Relaxed point defects in LaLuO3 (Pnma)

Each is one defect in a periodic cell, named by the atoms that it adds and removes. Nearby atoms may have rearranged, and its site needn't be the most stable one. Unless it was free, the lattice is the bulk crystal's, which may come from another functional.

One interstitial Cl atom (ClLa16Lu16O48, charge -1), loosely relaxed in r2SCAN:
81
Lattice="0 0 11.6359 -6.0086 -8.3722 5.818 6.0086 -8.3722 5.818" pbc="T T T"
La -0.278 -2.145 3.065
O 1.239 -3.639 4.104
O -1.766 -3.678 4.649
O 0.556 -6.283 5.031
La -3.805 -6.271 5.413
Lu 0.005 -0.013 5.74
La 3.019 -6.29 5.771
Lu 5.841 -8.468 5.888
Lu -0.022 -8.297 5.876
Lu -0.02 -4.268 5.88
O 0.308 -2.102 6.427
Cl -1.603 -6.281 6.732
O -4.321 -7.864 7.042
O 1.86 -7.884 6.99
O 1.871 -4.68 6.983
O 4.808 -7.814 7.652
O 3.271 -10.458 8
O -2.686 -10.434 7.991
O -0.753 -8.337 8.072
O -0.746 -4.228 8.084
Lu -2.992 -12.491 8.692
La -0.212 -10.475 8.729
Lu 3.024 -8.395 8.748
Lu -2.918 -8.328 8.705
Lu -2.911 -4.234 8.711
La -0.208 -2.075 8.724
La 0.365 -6.286 8.77
O -3.284 -6.281 9.479
O 2.66 -6.279 9.495
O -4.773 -8.931 9.832
O 1.291 -12.208 10.008
O 1.303 -9.058 10.005
O 1.304 -3.493 10.004
O -1.811 -11.945 10.444
O 4.232 -9.012 10.466
O -1.936 -8.775 10.654
O -1.947 -3.795 10.669
O -0.218 -14.65 10.968
O -0.251 -6.279 10.994
La 2.7 -10.536 11.522
La -3.358 -10.43 11.515
Lu -0.014 -4.144 11.646
Lu -0.164 -12.462 11.702
Lu -0.016 -8.415 11.651
La -2.694 -6.282 11.741
La 3.275 -6.276 11.772
O 0.277 -10.458 12.393
O 0.272 -2.098 12.392
O -4.218 -7.903 12.733
O 1.818 -7.831 12.779
O 1.822 -4.723 12.776
O 1.7 -13.054 12.859
O 4.831 -7.886 13.348
O -1.178 -13.08 13.488
O -1.102 -7.864 13.468
O -1.09 -4.678 13.477
O -2.739 -10.472 13.821
O 3.328 -10.504 13.815
La 0.417 -6.278 14.405
La 0.308 -14.645 14.451
Lu -2.965 -8.401 14.474
Lu 3.014 -8.444 14.507
Lu -2.966 -4.154 14.469
Lu -2.986 -12.537 14.564
La -0.281 -10.43 14.703
O -3.318 -6.277 14.83
O 2.934 -6.283 15.054
O 1.231 -12.012 15.651
O 1.242 -8.93 15.738
O -4.721 -8.716 15.827
O -1.789 -11.934 16.298
O 4.195 -8.983 16.26
O -1.757 -8.894 16.276
O -0.339 -14.655 16.751
La 2.647 -10.499 17.33
La -3.313 -10.395 17.337
Lu 0.002 -12.551 17.382
O 0.308 -10.463 18.066
O 1.793 -13.037 18.548
O -1.176 -13.056 19.17
La 0.181 -14.657 20.137

One interstitial Cl atom (ClLa16Lu16O48, charge +1), loosely relaxed in r2SCAN:
81
Lattice="0 0 11.6359 -6.0086 -8.3722 5.818 6.0086 -8.3722 5.818" pbc="T T T"
La -0.252 -2.072 2.969
O 1.128 -3.681 4.057
O -1.765 -3.33 4.637
O -0.429 -6.24 5.168
La -2.812 -6.879 5.735
Lu 0.069 -8.354 5.826
Cl -2.996 -4.182 5.826
La 3.362 -6.172 5.935
Lu -0.028 -4.195 5.894
O 0.269 -2.052 6.533
O 1.881 -4.586 6.884
O 1.798 -7.708 6.951
O -4.27 -8.058 7.057
O 4.794 -7.761 7.549
O -1.199 -7.875 7.591
O -0.922 -4.492 7.892
O 3.309 -10.422 8.018
O -2.697 -10.502 8.063
Lu 2.962 -12.505 8.717
Lu 3 -8.329 8.659
La 0.308 -6.298 8.679
La -0.302 -10.434 8.779
Lu -2.996 -8.399 8.802
Lu -2.948 -4.222 8.752
La -0.283 -2.123 8.808
O 2.696 -6.225 9.398
O -3.292 -6.303 9.452
O 0.943 -12.222 9.584
O -4.79 -8.971 9.918
O 1.196 -8.852 9.865
O 1.255 -3.594 9.939
O 4.25 -8.638 10.433
O -1.788 -9.021 10.508
O -1.863 -12.145 10.574
O -1.893 -3.782 10.598
O -0.252 -14.679 10.934
O -0.315 -6.302 10.951
La -3.349 -10.561 11.522
Lu 0.038 -12.536 11.572
Lu -0.063 -8.371 11.638
La 2.801 -9.864 11.719
Lu -5.944 -8.319 11.654
La -2.706 -6.187 11.735
La 3.35 -6.214 11.696
Lu 0.009 -4.214 11.654
O 0.429 -10.488 12.3
O 0.259 -2.132 12.33
O 1.877 -7.867 12.738
O 1.781 -13.396 12.831
O -4.182 -7.754 12.777
O 1.815 -4.747 12.791
O -1.116 -13.057 13.404
O -1.135 -7.851 13.447
O 4.782 -7.855 13.38
O -1.166 -4.682 13.478
O -2.66 -10.459 13.789
O 3.296 -10.449 13.958
La 0.269 -14.67 14.485
Lu -2.982 -12.524 14.54
Lu -3.004 -8.415 14.451
La 0.266 -6.255 14.514
La -0.256 -10.47 14.595
Lu 3.016 -8.313 14.645
Lu 2.997 -4.209 14.552
O -3.28 -6.277 15.136
O 2.672 -6.269 15.305
O 1.189 -12.03 15.626
O 1.135 -8.858 15.643
O -4.752 -8.87 15.743
O -1.795 -11.982 16.297
O 4.187 -8.973 16.327
O -1.859 -8.865 16.353
O -0.241 -14.601 16.767
Lu 0.008 -12.522 17.434
La -3.334 -10.525 17.393
La 2.717 -10.542 17.37
Lu 5.948 -8.415 17.45
O 0.325 -10.427 18.14
O 1.908 -12.94 18.503
O -1.232 -13.122 19.159
La 0.296 -14.601 20.289

One interstitial Cl atom (ClLa16Lu16O48, atomic moments summing to 0.9 μB), relaxed in r2SCAN:
81
Lattice="0 0 11.6359 -6.0086 -8.3722 5.818 6.0086 -8.3722 5.818" pbc="T T T"
La -0.17 -2.012 2.91
O 1.206 -3.637 4.084
O -1.519 -3.13 4.393
O -0.447 -6.218 5.15
Lu 0.048 -8.337 5.837
La -2.866 -6.861 5.775
Cl -2.986 -4.187 5.829
Lu -0.092 -4.138 5.835
La 3.351 -6.142 5.936
O 0.262 -2.032 6.568
O 1.844 -4.562 6.874
O -4.263 -8.182 7.045
O 1.769 -7.663 6.964
O 4.775 -7.795 7.512
O -1.227 -7.818 7.58
O -0.946 -4.479 7.874
O 3.298 -10.404 7.967
O -2.705 -10.506 8.071
Lu 2.983 -8.335 8.643
La 0.305 -6.248 8.648
Lu -3.018 -4.258 8.696
Lu 3.033 -12.47 8.77
La -0.298 -10.484 8.814
Lu -2.976 -8.391 8.821
La -0.319 -2.161 8.831
O 2.704 -6.221 9.392
O -3.285 -6.322 9.498
O 0.97 -12.236 9.604
O 1.227 -8.909 9.876
O 1.236 -3.639 9.921
O -4.77 -8.935 9.954
O 4.252 -8.527 10.436
O -1.759 -9.067 10.497
O -1.83 -12.166 10.584
O -1.903 -3.811 10.562
O -0.246 -14.696 10.897
O -0.303 -6.332 10.932
La -3.341 -10.589 11.525
Lu 0.102 -12.589 11.633
Lu -0.039 -8.39 11.626
Lu 0.001 -4.246 11.64
La 2.86 -9.882 11.677
Lu -5.936 -8.317 11.692
La -2.707 -6.159 11.748
La 3.358 -6.213 11.689
O 0.235 -2.156 12.238
O 0.455 -10.509 12.316
O 1.896 -7.882 12.714
O -4.18 -7.724 12.8
O 1.811 -4.737 12.797
O 1.526 -13.583 13.076
O -1.198 -13.101 13.376
O 4.775 -7.835 13.391
O -1.183 -4.745 13.433
O -1.11 -7.891 13.452
O -2.645 -10.455 13.798
O 3.272 -10.453 13.939
La 0.187 -14.726 14.547
Lu -2.994 -12.516 14.529
Lu -3 -8.41 14.463
La 0.261 -6.275 14.516
La -0.248 -10.452 14.589
Lu 3.013 -8.321 14.63
Lu 3.006 -4.217 14.565
O -3.257 -6.276 15.153
O 2.658 -6.275 15.299
O 1.115 -8.826 15.641
O 1.204 -11.972 15.671
O -4.751 -8.887 15.724
O -1.793 -11.991 16.294
O 4.187 -9.002 16.3
O -1.88 -8.85 16.377
O -0.222 -14.574 16.857
La 2.718 -10.567 17.353
La -3.346 -10.522 17.403
Lu 5.941 -8.412 17.41
Lu 0.015 -12.486 17.455
O 0.312 -10.397 18.164
O 1.915 -12.915 18.541
O -1.215 -13.079 19.181
La 0.334 -14.563 20.268

One interstitial Co atom (CoLa16Lu16O48, charge +3, atomic moments summing to 3.8 μB), loosely relaxed in r2SCAN:
81
Lattice="0 0 11.6359 -6.0086 -8.3722 5.818 6.0086 -8.3722 5.818" pbc="T T T"
La -0.255 -2.086 2.933
O 1.215 -3.63 4.008
O -1.796 -3.591 4.887
O -0.332 -6.364 4.975
Lu 0.308 -4.509 5.66
Lu -5.964 -8.34 5.865
La 3.404 -6.351 5.874
La -2.768 -6.293 5.912
O 0.16 -2.205 6.541
Co -1.525 -2.977 6.582
O 1.869 -7.89 6.876
O -4.208 -7.784 6.997
O 1.891 -4.835 6.954
O -1.207 -4.655 7.433
O -1.19 -7.804 7.551
O 4.831 -7.818 7.595
O -2.725 -10.478 8.021
O 3.326 -10.445 8.122
La -0.369 -10.479 8.748
Lu -3.024 -8.375 8.717
Lu 3.019 -8.328 8.675
La 0.292 -6.346 8.698
Lu 3.008 -12.54 8.764
La -0.181 -2.016 9.085
O -3.268 -6.268 9.44
O 2.644 -6.279 9.426
O 1.059 -8.772 9.775
O 1.208 -11.886 9.909
O -4.836 -8.938 9.887
O 1.224 -3.648 9.909
O -1.766 -3.539 10.446
O -1.851 -12.056 10.52
O -1.88 -8.931 10.484
O 4.087 -8.799 10.559
O -0.263 -14.644 10.931
O -0.393 -6.245 10.938
La 2.298 -10.164 11.31
La -3.275 -10.465 11.535
Lu -0.008 -12.557 11.643
Lu 5.981 -8.366 11.635
Lu -0.159 -8.32 11.617
La 3.317 -6.318 11.681
Lu -0.003 -4.19 11.66
La -2.809 -6.297 11.755
O 0.166 -10.423 12.321
O 0.314 -2.082 12.309
O 1.782 -7.921 12.709
O 1.802 -13.103 12.823
O -4.244 -7.865 12.814
O 1.815 -4.799 12.769
O -1.163 -13.097 13.424
O 4.819 -7.812 13.413
O -1.274 -7.741 13.354
O -1.13 -4.611 13.508
O 3.44 -10.51 13.645
O -2.761 -10.469 13.83
La 0.32 -6.317 14.325
La 0.302 -14.63 14.469
Lu -2.992 -12.569 14.541
Lu 3.014 -8.373 14.52
Lu 3.023 -4.227 14.525
Lu 2.968 -12.59 14.621
Lu -2.989 -8.367 14.559
La -0.33 -10.508 14.661
O 2.687 -6.325 15.234
O -3.321 -6.247 15.267
O 1.222 -12.017 15.706
O 1.236 -9.013 15.654
O -4.735 -8.883 15.78
O -1.794 -12.068 16.314
O -1.757 -9.011 16.253
O 4.244 -8.917 16.275
O -0.252 -14.661 16.784
La -3.253 -10.499 17.359
La 2.709 -10.411 17.412
Lu 0.015 -8.4 17.411
Lu 0.017 -12.564 17.471
O 0.309 -10.472 18.15
O 1.863 -13.051 18.639
O -1.126 -13.031 19.275
La 0.291 -14.655 20.27

One interstitial Co atom (CoLa16Lu16O48, charge +1, atomic moments summing to 1.9 μB), loosely relaxed in r2SCAN:
81
Lattice="0 0 11.6359 -6.0086 -8.3722 5.818 6.0086 -8.3722 5.818" pbc="T T T"
Lu -2.98 -4.169 2.953
La -0.292 -2.132 2.987
O 1.161 -3.741 3.927
O -1.775 -3.548 4.773
O -0.322 -6.356 5.001
Lu 0.159 -4.388 5.692
Lu 0 -0.025 5.821
La -2.739 -6.283 5.93
La 3.353 -6.303 5.86
O 0.323 -2.179 6.476
Co -1.511 -2.831 6.78
O 1.82 -7.812 6.916
O 1.872 -4.759 6.928
O -4.194 -7.819 6.983
O -1.242 -4.785 7.452
O -1.19 -7.861 7.568
O 4.804 -7.76 7.581
O -2.695 -10.491 8.017
O 3.302 -10.426 8.077
La 0.27 -6.34 8.639
Lu -3.03 -8.391 8.733
Lu 3.009 -8.317 8.678
Lu -3.015 -4.215 8.746
La -0.339 -10.45 8.769
La -0.193 -1.963 8.982
O -3.295 -6.3 9.447
O 2.637 -6.25 9.424
O 1.092 -8.804 9.786
O 1.196 -11.926 9.89
O -4.834 -8.966 9.872
O 1.23 -3.569 9.893
O -1.874 -12.086 10.531
O -1.853 -8.938 10.489
O -1.787 -3.594 10.459
O 4.096 -8.746 10.553
O -0.29 -14.645 10.921
O -0.357 -6.248 10.907
La 2.421 -10.276 11.341
Lu -0.016 -12.563 11.633
La -3.282 -10.479 11.568
Lu -0.101 -8.328 11.617
Lu 0.013 -4.178 11.624
Lu 0.016 -16.715 11.693
La -2.759 -6.267 11.734
La 3.317 -6.32 11.665
O 0.19 -10.437 12.31
O 0.308 -2.081 12.328
O 1.796 -7.874 12.727
O 1.84 -4.77 12.732
O 1.752 -13.164 12.825
O -4.198 -7.842 12.795
O -1.155 -13.049 13.444
O -1.233 -7.727 13.357
O -1.142 -4.62 13.447
O 4.881 -7.933 13.476
O -2.713 -10.452 13.846
O 3.194 -10.497 13.795
La 0.332 -6.26 14.36
La 0.309 -14.608 14.48
Lu -3.006 -12.554 14.539
Lu 2.991 -8.395 14.531
La -0.288 -10.531 14.639
Lu -2.955 -8.354 14.551
O 2.695 -6.318 15.222
O -3.301 -6.246 15.266
O 1.185 -12.087 15.694
O 1.23 -9.022 15.695
O -4.758 -8.83 15.744
O -1.813 -12.064 16.329
O -1.763 -9 16.266
O 4.222 -8.924 16.309
O -0.261 -14.671 16.796
La -3.27 -10.476 17.359
La 2.711 -10.46 17.38
Lu 0.011 -8.4 17.415
Lu 0.005 -12.576 17.481
O 0.313 -10.481 18.163
O 1.86 -13.061 18.621
O -1.14 -13.111 19.26
La 0.317 -14.682 20.276
Lu -2.976 -12.595 20.332

One interstitial Co atom (CoLa16Lu16O48, charge -1), loosely relaxed in r2SCAN:
81
Lattice="0 0 11.6359 -6.0086 -8.3722 5.818 6.0086 -8.3722 5.818" pbc="T T T"
La -0.308 -2.108 3.029
O 1.162 -3.668 4.076
O -1.75 -3.408 4.625
O -0.367 -6.249 5.142
La -2.831 -6.607 5.722
Lu 0.033 -8.335 5.831
La 3.368 -6.148 5.94
Co -2.984 -4.223 5.862
Lu -0.081 -4.188 5.876
O 0.262 -2.045 6.528
O 1.867 -4.598 6.918
O -4.218 -8.026 7.002
O 1.799 -7.703 6.958
O -1.156 -7.865 7.639
O 4.799 -7.754 7.551
O -0.902 -4.487 7.907
O -2.686 -10.491 8.041
O 3.28 -10.426 8.02
Lu 3.006 -8.334 8.675
La 0.328 -6.291 8.68
Lu -2.955 -4.224 8.713
Lu 2.941 -12.51 8.801
La -0.319 -10.405 8.786
Lu -2.996 -8.374 8.783
La -0.282 -2.136 8.817
O 2.709 -6.233 9.428
O 0.856 -12.252 9.497
O -3.283 -6.303 9.479
O 1.193 -8.856 9.848
O -4.793 -8.978 9.895
O 1.269 -3.593 9.968
O 4.251 -8.717 10.432
O -1.785 -9.018 10.499
O -1.861 -12.144 10.566
O -1.875 -3.777 10.613
O -0.233 -14.688 10.931
O -0.291 -6.294 10.963
La -3.342 -10.565 11.524
Lu 0.133 -12.55 11.576
Lu -0.026 -8.379 11.631
Lu -5.948 -8.321 11.627
La 2.828 -10.082 11.713
La 3.325 -6.288 11.736
Lu 0.017 -4.193 11.683
La -2.691 -6.162 11.767
O 0.385 -10.475 12.299
O 0.281 -2.123 12.367
O -4.17 -7.784 12.736
O 1.867 -7.896 12.768
O 1.778 -4.821 12.837
O 1.729 -13.315 12.917
O -1.153 -13.065 13.376
O -1.126 -7.873 13.446
O 4.784 -7.846 13.371
O -1.181 -4.697 13.485
O -2.68 -10.461 13.797
O 3.317 -10.443 14.015
La 0.299 -14.624 14.442
Lu -3.012 -8.404 14.462
La 0.292 -6.272 14.495
Lu 2.997 -4.198 14.55
Lu -2.98 -12.526 14.556
La -0.266 -10.454 14.593
Lu 3.019 -8.336 14.642
O -3.323 -6.297 15.036
O 2.711 -6.271 15.298
O 1.19 -12.004 15.646
O -4.785 -8.9 15.71
O 1.132 -8.848 15.651
O -1.768 -11.903 16.266
O 4.193 -8.971 16.346
O -1.862 -8.826 16.335
O -0.268 -14.603 16.746
Lu -0.007 -12.526 17.427
La 2.701 -10.566 17.372
La -3.311 -10.424 17.38
Lu 5.962 -8.414 17.465
O 0.298 -10.423 18.139
O 1.897 -12.929 18.489
O -1.282 -13.157 19.111
La 0.275 -14.598 20.277

One interstitial Co atom (CoLa16Lu16O48, charge -3), loosely relaxed in r2SCAN:
81
Lattice="0 0 11.6359 -6.0086 -8.3722 5.818 6.0086 -8.3722 5.818" pbc="T T T"
La -0.247 -2.079 3.028
O 1.196 -3.659 4.049
O -1.757 -3.505 4.588
O -0.268 -6.263 5.117
La -3.349 -6.286 5.624
Lu -0.112 -8.351 5.923
La 3.271 -6.29 5.912
Lu -0.067 -4.175 5.871
O 0.304 -2.042 6.463
O 1.85 -7.826 6.916
Co -1.411 -6.227 6.851
O 1.855 -4.731 6.903
O -4.392 -7.847 7.098
O 4.747 -7.809 7.549
O 3.294 -10.452 7.924
O -2.7 -10.421 8.028
O -0.751 -4.207 7.977
O -0.67 -8.389 8.08
Lu -2.813 -8.138 8.633
Lu -2.995 -12.525 8.712
Lu 2.985 -8.412 8.698
La 0.361 -6.274 8.658
Lu -2.861 -4.412 8.665
La -0.254 -10.512 8.754
La -0.285 -2.086 8.756
O 2.75 -6.284 9.433
O -3.544 -6.28 9.695
O -4.805 -8.918 9.851
O 1.302 -12.158 9.96
O 1.328 -9.07 10.007
O 1.293 -3.536 9.959
O -1.802 -11.955 10.458
O 4.221 -8.915 10.453
O -1.904 -8.738 10.63
O -1.887 -3.783 10.608
O -0.238 -14.661 10.912
O -0.231 -6.286 11.003
La -3.357 -10.378 11.434
La 2.719 -10.458 11.552
Lu 0.01 -8.393 11.636
Lu 0.007 -4.18 11.634
Lu -0.072 -12.511 11.662
La 3.283 -6.274 11.698
La -2.667 -6.295 11.799
O 0.29 -2.102 12.345
O 0.297 -10.469 12.361
O -4.178 -7.919 12.732
O 1.893 -4.663 12.727
O 1.864 -7.853 12.753
O 1.617 -13.103 12.924
O -1.265 -13.174 13.352
O 4.851 -7.852 13.419
O -1.073 -7.895 13.484
O -1.077 -4.704 13.465
O -2.693 -10.488 13.744
O 3.284 -10.498 13.86
La 0.261 -14.674 14.454
Lu -3.008 -12.527 14.502
Lu -2.962 -8.443 14.492
Lu 3.008 -8.394 14.528
La 0.323 -6.294 14.534
Lu -2.947 -4.131 14.479
La -0.245 -10.439 14.679
O -3.253 -6.288 14.845
O 2.748 -6.27 15.209
O 1.208 -11.987 15.674
O 1.179 -8.849 15.701
O -4.728 -8.809 15.766
O -1.779 -9.043 16.247
O -1.802 -12.029 16.276
O 4.189 -8.959 16.278
O -0.386 -14.652 16.778
La 2.638 -10.527 17.254
Lu 0.006 -16.719 17.413
Lu 0.009 -12.58 17.406
La -3.303 -10.492 17.372
Lu 5.931 -8.433 17.47
O 0.295 -10.508 18.086
O 1.829 -13.026 18.547
O -1.142 -13.066 19.243
La 0.318 -14.647 20.242

One interstitial Co atom (CoLa16Lu16O48, charge -2, atomic moments summing to 0.5 μB), loosely relaxed in r2SCAN:
81
Lattice="0 0 11.6359 -6.0086 -8.3722 5.818 6.0086 -8.3722 5.818" pbc="T T T"
La -0.314 -2.161 3.041
O 1.156 -3.694 4.102
O -1.715 -3.443 4.564
O -0.377 -6.252 5.167
La -2.866 -6.582 5.674
Lu 0.029 -8.331 5.826
Co -3.002 -4.186 5.825
Lu 5.967 -8.4 5.853
La 3.377 -6.13 5.949
Lu -0.151 -4.191 5.945
O 0.218 -2.046 6.543
O 1.881 -4.584 6.914
O -4.218 -7.991 7.018
O 1.806 -7.708 6.951
O 4.801 -7.712 7.558
O -1.142 -7.922 7.662
O -2.703 -10.496 8.043
O 3.261 -10.422 7.994
O -0.741 -4.432 8.09
Lu 3.02 -8.349 8.671
La 0.349 -6.346 8.705
Lu -2.885 -4.243 8.657
Lu 2.891 -12.482 8.809
La -0.337 -10.375 8.762
Lu -3.01 -8.375 8.79
La -0.262 -2.132 8.854
O 0.745 -12.296 9.373
O 2.715 -6.231 9.425
O -3.254 -6.304 9.47
O 1.164 -8.811 9.813
O -4.789 -9.017 9.903
O 1.343 -3.54 10.042
O 4.241 -8.751 10.432
O -1.793 -9.019 10.511
O -1.877 -12.148 10.56
O -1.873 -3.779 10.636
O -0.21 -14.681 10.921
O -0.273 -6.296 10.984
Lu 0.16 -12.536 11.522
La -3.369 -10.591 11.52
Lu -0.017 -8.394 11.641
Lu -5.957 -8.33 11.609
La 3.305 -6.306 11.741
Lu 0.021 -4.189 11.686
La 2.873 -10.142 11.782
La -2.682 -6.155 11.773
O 0.387 -10.474 12.298
O 0.29 -2.113 12.372
O -4.175 -7.805 12.716
O 1.862 -7.905 12.787
O 1.717 -13.285 12.909
O 1.75 -4.844 12.865
O -1.15 -13.035 13.364
O -1.128 -7.856 13.44
O 4.771 -7.847 13.36
O -1.182 -4.679 13.487
O -2.689 -10.458 13.79
O 3.334 -10.44 14.118
La 0.319 -14.566 14.428
Lu -3.009 -8.403 14.446
La 0.272 -6.252 14.513
Lu 2.991 -4.204 14.55
Lu -2.982 -12.521 14.556
La -0.258 -10.475 14.589
Lu 3.021 -8.323 14.655
O -3.33 -6.286 14.972
O 2.703 -6.269 15.313
O 1.191 -12.047 15.617
O -4.763 -8.879 15.734
O 1.141 -8.869 15.663
O -1.74 -11.882 16.238
O -1.85 -8.819 16.314
O 4.195 -8.936 16.374
O -0.282 -14.615 16.731
La 2.69 -10.575 17.33
Lu -0.011 -12.538 17.417
La -3.296 -10.414 17.364
O 0.282 -10.431 18.116
O 1.887 -12.942 18.46
O -1.335 -13.189 19.06
La 0.267 -14.597 20.25

One interstitial Co atom (CoLa16Lu16O48, atomic moments summing to 1 μB), loosely relaxed in r2SCAN:
81
Lattice="0 0 11.6359 -6.0086 -8.3722 5.818 6.0086 -8.3722 5.818" pbc="T T T"
La -0.293 -2.089 3.018
O 1.151 -3.666 4.068
O -1.787 -3.433 4.654
O -0.367 -6.254 5.155
La -2.782 -6.707 5.748
Lu 0.056 -8.35 5.832
La 3.359 -6.172 5.941
Lu -0.044 -4.194 5.872
O 0.267 -2.049 6.518
O 1.872 -4.603 6.911
O -4.221 -8.029 7.007
O 1.805 -7.717 6.959
O -1.169 -7.87 7.62
O 4.808 -7.766 7.566
O -0.928 -4.493 7.879
O -2.682 -10.493 8.044
O 3.295 -10.428 8.024
Lu 2.962 -12.514 8.736
Lu 3.006 -8.332 8.679
La 0.321 -6.291 8.68
Lu -2.956 -4.216 8.737
La -0.306 -10.422 8.785
Lu -2.996 -8.389 8.786
La -0.28 -2.131 8.807
O -3.292 -6.299 9.446
O 2.701 -6.234 9.426
O 0.923 -12.24 9.572
O -4.796 -8.964 9.897
O 1.189 -8.856 9.854
O 1.257 -3.596 9.955
O 4.247 -8.718 10.442
O -1.79 -9.01 10.501
O -1.87 -12.134 10.566
O -1.882 -3.773 10.605
O -0.254 -14.68 10.945
O -0.306 -6.293 10.955
La -3.343 -10.546 11.528
Co 3.006 -12.554 11.65
Lu 0.058 -12.531 11.59
Lu -0.044 -8.371 11.634
Lu -5.949 -8.315 11.637
La 2.793 -10.018 11.711
La 3.329 -6.26 11.729
La -2.699 -6.183 11.737
Lu 0.015 -4.198 11.674
O 0.375 -10.471 12.306
O 0.277 -2.124 12.365
O 1.786 -13.299 12.823
O 1.868 -7.892 12.756
O -4.174 -7.771 12.752
O 1.785 -4.804 12.826
O -1.143 -13.065 13.394
O -1.136 -7.862 13.445
O 4.785 -7.839 13.374
O -1.179 -4.706 13.47
O -2.681 -10.46 13.8
O 3.31 -10.444 13.991
La 0.294 -14.636 14.451
Lu -3.012 -8.402 14.463
La 0.286 -6.273 14.494
Lu 2.994 -4.198 14.55
Lu -2.982 -12.528 14.556
La -0.271 -10.452 14.604
Lu 3.021 -8.327 14.639
O -3.307 -6.285 15.103
O 2.699 -6.269 15.302
O 1.188 -12.017 15.634
O -4.781 -8.892 15.72
O 1.142 -8.858 15.653
O -1.774 -11.92 16.278
O 4.191 -8.967 16.34
O -1.861 -8.831 16.347
O -0.268 -14.603 16.739
Lu -0.002 -12.528 17.428
La -3.318 -10.46 17.381
La 2.711 -10.545 17.371
Lu 5.958 -8.414 17.463
O 0.316 -10.431 18.144
O 1.899 -12.946 18.491
O -1.255 -13.141 19.139
La 0.283 -14.599 20.295

One interstitial Co atom (CoLa16Lu16O48, charge +2, atomic moments summing to 2.9 μB), loosely relaxed in r2SCAN:
81
Lattice="0 0 11.6359 -6.0086 -8.3722 5.818 6.0086 -8.3722 5.818" pbc="T T T"
La -0.285 -2.139 2.963
O 1.172 -3.715 3.966
O -1.832 -3.638 4.851
O -0.321 -6.405 4.968
Lu 0.252 -4.525 5.674
La 3.375 -6.386 5.839
Lu -5.97 -8.346 5.885
La -2.753 -6.258 5.912
O 0.262 -2.195 6.529
Co -1.457 -2.888 6.585
O 1.867 -7.925 6.872
O 1.889 -4.859 6.933
O -4.209 -7.768 6.992
O -1.188 -4.724 7.449
O -1.176 -7.872 7.558
O 4.815 -7.783 7.593
O -2.721 -10.497 8.008
O 3.308 -10.45 8.104
La -0.367 -10.454 8.748
Lu -3.038 -8.393 8.708
Lu 3.019 -8.336 8.688
La 0.265 -6.368 8.677
Lu -3.007 -4.2 8.748
Lu 2.995 -4.214 8.711
Lu 3.002 -12.557 8.766
La -0.202 -1.988 9.053
O -3.261 -6.286 9.415
O 2.629 -6.283 9.432
O 1.066 -8.795 9.779
O 1.179 -11.91 9.883
O -4.828 -8.983 9.881
O 1.223 -3.605 9.904
O -1.771 -3.539 10.439
O -1.867 -12.062 10.504
O -1.883 -8.924 10.484
O 4.103 -8.841 10.556
O -0.286 -14.651 10.926
O -0.388 -6.244 10.924
La 2.329 -10.249 11.329
La -3.291 -10.475 11.544
Lu -0.033 -12.568 11.624
Lu 5.994 -8.387 11.629
Lu -0.14 -8.326 11.616
Lu -0.01 -4.185 11.639
La -2.8 -6.298 11.724
La 3.316 -6.316 11.681
O 0.153 -10.431 12.305
O 0.307 -2.083 12.325
O 1.777 -7.9 12.712
O 1.819 -4.786 12.739
O 1.784 -13.102 12.798
O -4.218 -7.871 12.796
O -1.27 -7.728 13.346
O 4.855 -7.898 13.445
O -1.144 -13.042 13.45
O -1.135 -4.599 13.486
O 3.336 -10.511 13.676
O -2.754 -10.478 13.829
La 0.326 -6.29 14.317
La 0.319 -14.596 14.465
Lu 2.993 -8.412 14.504
Lu 3.022 -4.233 14.514
La -0.329 -10.564 14.642
Lu -2.975 -8.375 14.554
O 2.682 -6.339 15.21
O -3.322 -6.263 15.269
O 1.193 -12.103 15.679
O 1.242 -9.068 15.668
O -4.754 -8.869 15.766
O -1.756 -9.051 16.242
O -1.821 -12.11 16.322
O 4.227 -8.91 16.295
O -0.256 -14.689 16.774
La -3.266 -10.519 17.346
La 2.706 -10.43 17.41
Lu 0.008 -8.435 17.396
Lu 0.008 -12.593 17.474
O 0.3 -10.508 18.148
O 1.845 -13.086 18.632
O -1.166 -13.126 19.237
La 0.294 -14.693 20.267
